Relaxed structures from a DFT study of N on O's site next to interstitial Ga in Ga2O3 (C2/m); on the Ga site with 4 O at 1.84 to 1.87 Å and the O site with 3 Ga at 1.84 to 1.94 Å

They can include metastable forms, forms that only their symmetry keeps from distorting, and reference structures, such as a clean host or a free molecule. Many lattices were held, and may come from another functional. Learned potentials proposed many of the starting structures, and made any amorphous part.

A supercell with the defect (69 Ga, 1 N and 101 O atoms, charge +2), relaxed in r2SCAN:
171
Lattice="-3.3507 -4.5598 -11.2842 -1.3888 -12.1593 5.641 -10.8679 6.0797 -5.6454" pbc="T T T"
Ga -13.605 1.486 -15.363
O -13.026 -4.568 -13.492
O -13.034 -1.509 -13.494
O -13.075 1.59 -13.547
Ga -10.181 -3.032 -12.952
Ga -10.167 0.015 -12.945
O -9.189 -4.557 -12.659
O -9.183 -1.514 -12.656
Ga -13.403 -6.083 -12.348
Ga -13.38 -3.05 -12.338
Ga -13.411 -0.029 -12.325
O -11.541 0.051 -11.667
O -11.511 -6.097 -11.638
O -5.395 -4.567 -11.642
O -11.51 -3.036 -11.637
O -13.593 -7.608 -10.943
O -7.453 -6.096 -10.925
O -13.56 -4.573 -10.935
O -7.464 -3.045 -10.932
O -13.566 -1.519 -10.94
Ga -11.678 -10.657 -10.296
Ga -11.68 -7.582 -10.29
Ga -5.579 -6.106 -10.253
Ga -5.593 -3.053 -10.256
Ga -11.681 -4.561 -10.23
Ga -11.688 -1.529 -10.23
Ga -11.673 1.511 -10.238
O -9.739 -7.612 -9.882
O -3.678 -6.129 -9.901
O -9.775 -4.564 -9.901
O -9.785 -1.513 -9.918
O -9.78 1.523 -9.908
Ga -8.663 -9.113 -9.771
Ga -8.761 -6.067 -9.593
Ga -8.793 -3.034 -9.615
Ga -8.789 0.002 -9.608
O -12.026 -12.144 -9.08
N -11.915 -9.119 -9.073
O -5.945 -7.634 -9.082
O -12.029 -6.091 -9.076
O -5.939 -4.581 -9.106
O -12.052 -3.045 -9.079
O -5.931 -1.532 -9.095
O -12.041 0 -9.091
O -12.059 3.041 -9.103
O -8.558 -9.115 -7.885
O -8.267 -12.178 -7.839
Ga -13.23 -9.129 -7.833
Ga -10.52 -9.114 -7.847
O -8.258 -6.047 -7.828
O -8.296 -3.025 -7.846
O -8.294 0.002 -7.844
Ga -5.414 -10.642 -7.318
Ga -5.402 -7.606 -7.325
Ga -11.564 -6.095 -7.3
Ga -5.524 -4.598 -7.334
Ga -11.573 -3.049 -7.306
Ga -5.521 -1.492 -7.324
Ga -11.553 -0.002 -7.316
Ga -11.559 3.044 -7.33
O -4.432 -6.061 -7.05
O -4.555 -3.046 -7.061
O -4.444 -12.168 -7.015
O -4.416 -9.124 -7.022
O -10.576 -4.568 -7.012
O -10.573 -1.529 -7.026
O -10.567 1.525 -7.029
O -10.579 4.571 -7.028
O -10.504 -10.686 -6.916
O -10.499 -7.542 -6.915
Ga -8.666 -13.7 -6.694
Ga -8.675 -4.527 -6.678
Ga -8.679 -1.508 -6.684
Ga -8.658 1.534 -6.705
Ga -8.604 -10.732 -6.599
Ga -8.596 -7.502 -6.597
Ga -2.928 -3.035 -6.228
O -6.779 -13.681 -5.994
O -6.757 -10.623 -6.013
O -13.12 -9.119 -5.985
O -6.747 -7.611 -6.017
O -12.939 -6.131 -6.027
O -6.787 -4.559 -5.982
O -6.795 -1.507 -5.984
O -6.775 1.532 -6.002
O -8.819 -12.184 -5.256
O -8.798 -9.115 -5.29
O -8.841 -3.034 -5.283
O -8.838 0.006 -5.291
O -8.822 3.058 -5.304
O -8.814 -6.052 -5.245
O -2.798 -4.633 -5.236
O -2.806 -1.442 -5.229
Ga -6.95 -12.17 -4.579
Ga -6.926 -9.121 -4.579
Ga -13.067 -7.589 -4.597
Ga -6.947 -6.067 -4.565
Ga -6.955 -3.024 -4.603
Ga -6.975 0.025 -4.589
Ga -6.938 3.05 -4.596
O -5.08 -15.21 -4.298
O -5.055 -12.133 -4.268
O -5.025 -9.13 -4.275
O -11.176 -7.607 -4.272
O -5.055 -6.118 -4.268
O -11.181 -4.567 -4.286
O -5.01 -3.03 -4.314
O -11.174 -1.521 -4.266
O -5.074 0.053 -4.268
O -11.139 1.513 -4.265
Ga -4.122 -13.669 -4.072
Ga -4.018 -10.637 -3.984
Ga -10.161 -9.12 -4.008
Ga -4.028 -7.619 -3.986
Ga -10.191 -6.084 -3.977
Ga -10.185 -3.047 -3.987
Ga -10.158 -0.015 -3.978
Ga -10.135 3.025 -3.988
Ga -4.125 -4.595 -3.905
Ga -4.136 -1.461 -3.897
O -7.299 -10.643 -3.438
O -7.294 -7.6 -3.436
O -7.26 -4.537 -3.436
O -7.274 -1.515 -3.434
O -7.33 1.544 -3.436
O -3.602 -13.768 -2.253
O -3.562 -10.659 -2.208
O -9.692 -9.113 -2.227
O -3.547 -7.614 -2.217
O -9.69 -6.078 -2.216
O -3.542 -4.564 -2.197
O -9.694 -3.04 -2.219
O -3.562 -1.507 -2.181
O -3.561 1.51 -2.203
Ga -6.826 -10.637 -1.662
Ga -6.811 -7.595 -1.664
Ga -6.818 -4.557 -1.665
Ga -6.822 -1.524 -1.655
O -5.831 -12.18 -1.406
O -5.822 -9.121 -1.38
O -5.811 -6.074 -1.364
O -11.973 -4.558 -1.393
O -5.812 -3.043 -1.366
Ga -3.919 -9.124 -1.051
Ga -10.056 -7.6 -1.074
Ga -3.89 -6.105 -1.067
Ga -10.062 -4.56 -1.075
Ga -3.898 -3.034 -1.054
Ga -3.944 -12.133 -1.035
Ga -3.939 0.006 -1.024
O -2.041 -9.135 -0.357
O -8.156 -7.582 -0.364
O -2.011 -6.092 -0.36
O -8.166 -4.558 -0.391
O -2.017 -3.037 -0.366
O -4.101 -10.64 0.349
O -4.084 -7.593 0.346
O -10.243 -6.077 0.339
O -4.009 -4.565 0.29
Ga -2.218 -10.63 1.049
Ga -2.205 -7.597 1.043
Ga -2.146 -4.567 1.026
O -6.419 -9.095 1.375
O -6.384 -6.055 1.396
Ga -5.427 -10.614 1.668
Ga -5.398 -7.595 1.673
O -2.573 -12.156 2.189
O -2.581 -9.113 2.197
O -2.583 -6.061 2.201
Ga -2.109 -12.154 3.967
Ga -2.108 -9.118 3.968
